Relaxed structures: P21/m V2O5(001) on F-43m InSb(110)

4 cells of V2O5(001) on 3 of InSb(110), with [100] along [001]; the film is strained by +4.5% and −2.5% in the plane and +0.6% along its normal. The learned potential PET-MAD placed the film on the substrate, for up to three pairs of terminations. DFT then relaxed up to 6 Å on each side of the interface, with the rest of the substrate held and the rest of the film rigid, and the same atoms of each slab alone.

The strained slab of P21/m V2O5(001) alone (120 O and 48 V atoms), relaxed in r2SCAN+rVV10:
168
Lattice="0 6.5275 0 -13.847 0 0 0 0 34.56" pbc="T T F"
O -13.3 4.69 6.762
O -9.838 4.69 6.762
O -6.376 4.69 6.762
O -2.915 4.69 6.762
O -13.3 2.437 8.111
O -9.838 2.437 8.111
O -6.376 2.437 8.112
O -2.914 2.437 8.112
V -13.3 4.261 8.259
V -9.838 4.261 8.259
V -6.376 4.261 8.26
V -2.914 4.261 8.26
O -11.569 4.394 8.915
O -8.107 4.394 8.915
O -4.645 4.394 8.915
O -1.184 4.394 8.915
O -13.3 6.368 8.903
O -9.838 6.368 8.903
O -6.377 6.368 8.903
O -2.914 6.368 8.903
V -13.3 1.347 9.483
V -9.838 1.347 9.483
V -6.376 1.347 9.483
V -2.914 1.347 9.483
O -11.569 1.691 9.982
O -8.107 1.691 9.982
O -4.645 1.691 9.982
O -1.183 1.691 9.982
O -13.3 3.687 10.501
O -9.838 3.687 10.501
O -6.376 3.687 10.501
O -2.915 3.687 10.501
V -11.569 4.045 10.993
V -8.107 4.045 10.993
V -4.645 4.045 10.993
V -1.183 4.045 10.993
O -11.569 5.557 11.547
O -8.107 5.557 11.546
O -4.645 5.557 11.547
O -1.183 5.557 11.547
O -13.3 0.993 11.566
O -9.838 0.993 11.566
O -6.376 0.993 11.566
O -2.914 0.993 11.566
V -11.568 1.135 12.219
V -8.107 1.135 12.219
V -4.645 1.135 12.219
V -1.183 1.135 12.219
O -11.569 2.948 12.37
O -8.107 2.949 12.37
O -4.645 2.949 12.371
O -1.183 2.949 12.37
O -11.568 0.72 13.726
O -8.106 0.72 13.726
O -4.644 0.72 13.726
O -1.183 0.72 13.726
O -13.3 4.865 13.797
O -9.838 4.865 13.797
O -6.376 4.865 13.797
O -2.914 4.865 13.797
O -13.298 2.597 15.145
O -9.837 2.597 15.145
O -6.375 2.597 15.145
O -2.913 2.597 15.145
V -13.3 4.409 15.307
V -9.838 4.409 15.307
V -6.377 4.409 15.307
V -2.915 4.409 15.307
O -11.569 4.528 15.966
O -8.107 4.528 15.966
O -4.645 4.528 15.966
O -1.183 4.528 15.966
O -13.299 6.497 15.988
O -9.837 6.497 15.988
O -6.375 6.497 15.988
O -2.914 6.497 15.988
V -13.3 1.495 16.537
V -9.838 1.495 16.537
V -6.376 1.495 16.537
V -2.914 1.495 16.537
O -11.568 1.855 17.028
O -8.106 1.855 17.028
O -4.644 1.855 17.028
O -1.183 1.855 17.028
O -13.298 3.769 17.534
O -9.837 3.769 17.534
O -6.375 3.769 17.534
O -2.913 3.769 17.534
V -11.568 4.129 18.026
V -8.106 4.129 18.026
V -4.644 4.129 18.026
V -1.182 4.129 18.026
O -13.298 1.098 18.598
O -9.836 1.098 18.598
O -6.375 1.098 18.598
O -2.913 1.098 18.598
O -11.568 5.654 18.576
O -8.106 5.654 18.576
O -4.644 5.654 18.576
O -1.182 5.654 18.576
V -11.568 1.217 19.257
V -8.106 1.217 19.257
V -4.645 1.217 19.257
V -1.183 1.217 19.257
O -11.568 3.028 19.419
O -8.106 3.028 19.419
O -4.644 3.028 19.419
O -1.183 3.028 19.419
O -11.568 0.759 20.767
O -8.106 0.759 20.767
O -4.644 0.759 20.767
O -1.183 0.759 20.767
O -13.3 4.903 20.838
O -9.838 4.903 20.838
O -6.376 4.903 20.838
O -2.914 4.903 20.838
O -13.298 2.635 22.186
O -9.837 2.635 22.186
O -6.375 2.635 22.186
O -2.913 2.635 22.186
V -13.301 4.433 22.332
V -9.839 4.433 22.332
V -6.378 4.433 22.332
V -2.916 4.433 22.332
O -13.301 0.029 23.022
O -9.839 0.029 23.022
O -6.378 0.029 23.022
O -2.916 0.029 23.022
O -11.571 4.592 22.99
O -8.109 4.592 22.99
O -4.647 4.592 22.99
O -1.185 4.592 22.99
V -13.304 1.534 23.576
V -9.843 1.534 23.576
V -6.381 1.534 23.576
V -2.919 1.534 23.576
O -11.572 1.893 24.042
O -8.11 1.893 24.042
O -4.648 1.893 24.042
O -1.187 1.893 24.042
O -13.302 3.91 24.589
O -9.84 3.91 24.589
O -6.378 3.91 24.589
O -2.917 3.91 24.589
V -11.572 4.262 25.074
V -8.111 4.262 25.074
V -4.649 4.262 25.074
V -1.187 4.262 25.074
O -13.302 1.202 25.647
O -9.84 1.202 25.647
O -6.378 1.202 25.647
O -2.916 1.202 25.647
O -11.57 5.755 25.67
O -8.108 5.755 25.67
O -4.646 5.755 25.67
O -1.185 5.755 25.67
V -11.571 1.35 26.309
V -8.109 1.35 26.309
V -4.647 1.35 26.309
V -1.185 1.35 26.309
O -11.57 3.159 26.445
O -8.108 3.159 26.445
O -4.646 3.159 26.445
O -1.185 3.159 26.445
O -11.572 0.927 27.806
O -8.11 0.927 27.806
O -4.648 0.927 27.806
O -1.186 0.927 27.806
